Relaxed structures: SrCaHf2O6

In SrCaHf2O6, one Hf atom in 6 was replaced by Zr, Nb or In. All runs used one cell of 30 atoms, in which the atoms and the lattice relaxed.

SrCaHf2O6 (Imm2), relaxed in r2SCAN:
{"group": "Imm2", "cell": {"a": 5.761, "b": 8.043, "c": 5.728}, "sites": [["Ca", "2b", 0, 0.5, 0.0334], ["Hf", "4d", 0, 0.2501, 0.5108], ["O", "2a", 0, 0, 0.4261], ["O", "2b", 0, 0.5, 0.6179], ["O", "8e", 0.2413, 0.303, 0.25], ["Sr", "2a", 0, 0, 0.9999]]}

SrCaHf2O6 (Imm2), relaxed in PBEsol:
{"group": "Imm2", "cell": {"a": 5.742, "b": 8.01, "c": 5.706}, "sites": [["Ca", "2a", 0, 0, 0.0346], ["Hf", "4d", 0, 0.2498, 0.5108], ["O", "2a", 0, 0, 0.6208], ["O", "2b", 0, 0.5, 0.4231], ["O", "8e", 0.2413, 0.1951, 0.25], ["Sr", "2b", 0, 0.5, 0.9986]]}

Zr substituting for Hf in SrCaHf2O6 (Imm2), 1 in 6, relaxed in r2SCAN:
30
Lattice="-5.7672 0 0 0 -8.0511 0.0016 2.8836 4.0238 8.5998" pbc="T T T"
Sr 0 -0.004 0
O -2.884 -4.018 0.433
O -4.279 -6.475 1.444
O -1.488 -6.475 1.444
O -4.277 -1.584 1.431
O -1.49 -1.584 1.431
O 0 -4.028 2.195
Ca -2.884 -0.003 2.679
Hf 0 -6.041 2.811
Hf 0 -2.014 2.804
Sr -2.884 -4.028 2.873
O 0 -0.003 3.296
O -1.392 -5.613 4.306
O 1.392 -5.613 4.306
O -1.392 -2.44 4.297
O 1.392 -2.44 4.297
O -2.884 0.001 5.055
Ca 0 -4.027 5.536
Hf -2.884 -2.011 5.667
Sr 0 0.003 5.733
Hf -2.884 2.011 5.674
O -2.884 -4.025 6.157
O -1.498 -1.577 7.16
O 1.498 -1.577 7.16
O -1.493 1.583 7.169
O 1.493 1.583 7.169
O 0 -4.036 7.912
Ca -2.884 0.004 8.407
Zr 0 -2.015 8.538
Hf 0 2.013 8.538

Zr substituting for Hf in SrCaHf2O6 (Imm2), 1 in 6, relaxed in PBEsol:
30
Lattice="-5.7462 0 0 0 -8.016 0.0016 2.8731 4.0063 8.5645" pbc="T T T"
Sr 0 -0.003 0.008
O -2.873 -4.002 0.447
O -4.263 -6.461 1.437
O -1.483 -6.461 1.437
O -4.261 -1.563 1.426
O -1.485 -1.563 1.426
O 0 -4.011 2.168
Ca -2.873 -0.002 2.66
Hf 0 -6.013 2.799
Hf 0 -2.005 2.792
Sr -2.873 -4.01 2.868
O 0 -0.003 3.298
O -1.387 -5.574 4.287
O 1.387 -5.574 4.287
O -1.387 -2.444 4.28
O 1.387 -2.444 4.28
O -2.873 0.001 5.018
Ca 0 -4.009 5.508
Hf -2.873 -2.002 5.644
Sr 0 0.002 5.718
Hf -2.873 2.001 5.65
O -2.873 -4.007 6.149
O -1.491 -1.557 7.132
O 1.491 -1.557 7.132
O -1.487 1.561 7.139
O 1.487 1.561 7.139
O 0 -4.017 7.865
Ca -2.873 0.002 8.366
Zr 0 -2.007 8.503
Hf 0 2.005 8.503

Nb substituting for Hf in SrCaHf2O6 (Imm2), 1 in 6, spin-polarized, relaxed in r2SCAN:
30
Lattice="-5.7571 0 0 0 -7.9944 0.005 2.8785 3.9918 8.6022" pbc="T T T"
Sr 0 -7.95 0.018
O -2.879 -4.052 0.397
O -4.264 -1.581 1.423
O -1.493 -1.581 1.423
O -4.261 -6.402 1.453
O -1.496 -6.402 1.453
O 0 -4.004 2.171
Ca -2.879 0.002 2.672
Hf 0 -5.996 2.824
Hf 0 -2.013 2.802
Sr -2.879 -4.021 2.867
O 0 -0.005 3.286
O -1.387 -5.558 4.322
O 1.387 -5.558 4.322
O -1.394 -2.438 4.283
O 1.394 -2.438 4.283
O -2.879 0.004 5.053
Ca 0 -3.966 5.555
Hf -2.879 -1.997 5.677
Sr 0 -0.028 5.744
Hf -2.879 1.999 5.68
O -2.879 -3.998 6.185
O -1.475 -1.589 7.14
O 1.475 -1.589 7.14
O -1.483 1.569 7.178
O 1.483 1.569 7.178
O 0 -3.952 7.981
Ca -2.879 -0.051 8.404
Hf 0 1.996 8.54
Nb 0 -2.004 8.561

Nb substituting for Hf in SrCaHf2O6 (Imm2), 1 in 6, spin-polarized, relaxed in PBEsol:
30
Lattice="-5.7304 0 0 0 -7.9708 -0.0025 2.8652 3.9881 8.5588" pbc="T T T"
Sr 0 -7.926 0.013
O -2.865 -4.031 0.402
O -4.24 -6.38 1.413
O -1.49 -6.38 1.413
O -4.244 -1.559 1.42
O -1.487 -1.559 1.42
O 0 -3.984 2.144
Ca -2.865 0.007 2.647
Hf 0 -5.971 2.798
Hf 0 -2.001 2.787
Sr -2.865 -3.996 2.851
O 0 0.004 3.278
O -1.384 -5.526 4.282
O 1.384 -5.526 4.282
O -1.385 -2.437 4.269
O 1.385 -2.437 4.269
O -2.865 0.002 5.017
Ca 0 -3.961 5.518
Hf -2.865 -1.989 5.648
Hf -2.865 1.995 5.648
Sr 0 -0.026 5.719
O -2.865 -3.985 6.159
O -1.463 -1.584 7.126
O 1.463 -1.584 7.126
O -1.476 1.551 7.133
O 1.476 1.551 7.133
O 0 -3.943 7.923
Ca -2.865 -0.032 8.361
Nb 0 -1.988 8.51
Hf 0 2 8.493

In substituting for Hf in SrCaHf2O6 (Imm2), 1 in 6, spin-polarized, relaxed in r2SCAN:
30
Lattice="-5.7621 0 0 0 -8.0629 -0.0058 2.8811 4.0376 8.6265" pbc="T T T"
O -2.881 -3.982 0.443
O -4.279 -1.573 1.428
O -1.483 -1.573 1.428
O -4.289 -6.493 1.489
O -1.474 -6.493 1.489
O 0 -4.027 2.205
Ca -2.881 0.009 2.665
Hf 0 -6.041 2.827
Hf 0 -2.015 2.794
Sr -2.881 -4.066 2.865
O 0 -0.003 3.323
O -1.386 -5.61 4.33
O 1.386 -5.61 4.33
O -1.391 -2.446 4.291
O 1.391 -2.446 4.291
O -2.881 0.008 5.053
Ca 0 -4.02 5.55
Hf -2.881 -2.009 5.65
Hf -2.881 2.011 5.696
Sr 0 -0.006 5.778
O -2.881 -4.031 6.152
O -1.533 -1.572 7.159
O 1.533 -1.572 7.159
O -1.492 1.585 7.187
O 1.492 1.585 7.187
O 0 -4.073 7.903
Ca -2.881 -0.009 8.438
Sr -2.881 -3.966 8.608
In 0 -2.021 8.569
Hf 0 2.03 8.561

In substituting for Hf in SrCaHf2O6 (Imm2), 1 in 6, spin-polarized, relaxed in PBEsol:
30
Lattice="-5.7443 0 0 0 -8.035 -0.0024 2.8722 4.0201 8.5879" pbc="T T T"
O -2.872 -3.966 0.46
O -4.266 -1.554 1.424
O -1.478 -1.554 1.424
O -4.276 -6.489 1.487
O -1.468 -6.489 1.487
O 0 -4.016 2.181
Ca -2.872 0.006 2.648
Hf 0 -6.02 2.816
Hf 0 -2.012 2.784
Sr -2.872 -4.05 2.863
O 0 -0.005 3.325
O -1.381 -5.577 4.315
O 1.381 -5.577 4.315
O -1.388 -2.454 4.272
O 1.388 -2.454 4.272
O -2.872 0.008 5.014
Ca 0 -4.003 5.523
Hf -2.872 -2 5.636
Hf -2.872 2 5.671
Sr 0 -0.011 5.762
O -2.872 -4.019 6.143
O -1.523 -1.548 7.12
O 1.523 -1.548 7.12
O -1.489 1.563 7.156
O 1.489 1.563 7.156
O 0 -4.067 7.854
Ca -2.872 -0.018 8.389
In 0 -2.019 8.528
Hf 0 2.02 8.524
Sr 2.872 -3.962 8.584
